Relaxed point defects in VNb4GeSn2 (I4/mcm)

Each is one defect in a periodic cell, named by the atoms that it adds and removes. Nearby atoms may have rearranged, and its site needn't be the most stable one. Unless it was free, the lattice is the bulk crystal's, which may come from another functional.

One interstitial He atom (Ge2HeNb8Sn4V2), relaxed in r2SCAN with the lattice free:
17
Lattice="0 0 5.1038 5.3271 -5.3271 -7.6557 5.3716 5.3716 7.6557" pbc="T T T"
Nb 6.153 -2.998 -2.552
Nb 4.546 -3 0
Sn 7.112 -1.711 0
Nb 2.327 -0.781 0
Ge 0.051 0.051 1.276
V 5.263 -0.064 1.384
Sn 3.566 -1.761 2.552
Nb 8.444 -0.723 2.552
Nb 2.329 0.826 2.552
Sn 7.097 1.77 2.552
V 5.263 -0.064 3.719
Ge 0.051 0.051 3.828
He 6.165 0.838 5.104
Nb 8.561 0.84 5.104
Sn 3.616 1.785 5.104
Nb 6.167 3.234 5.104
Nb 4.604 3.116 7.656
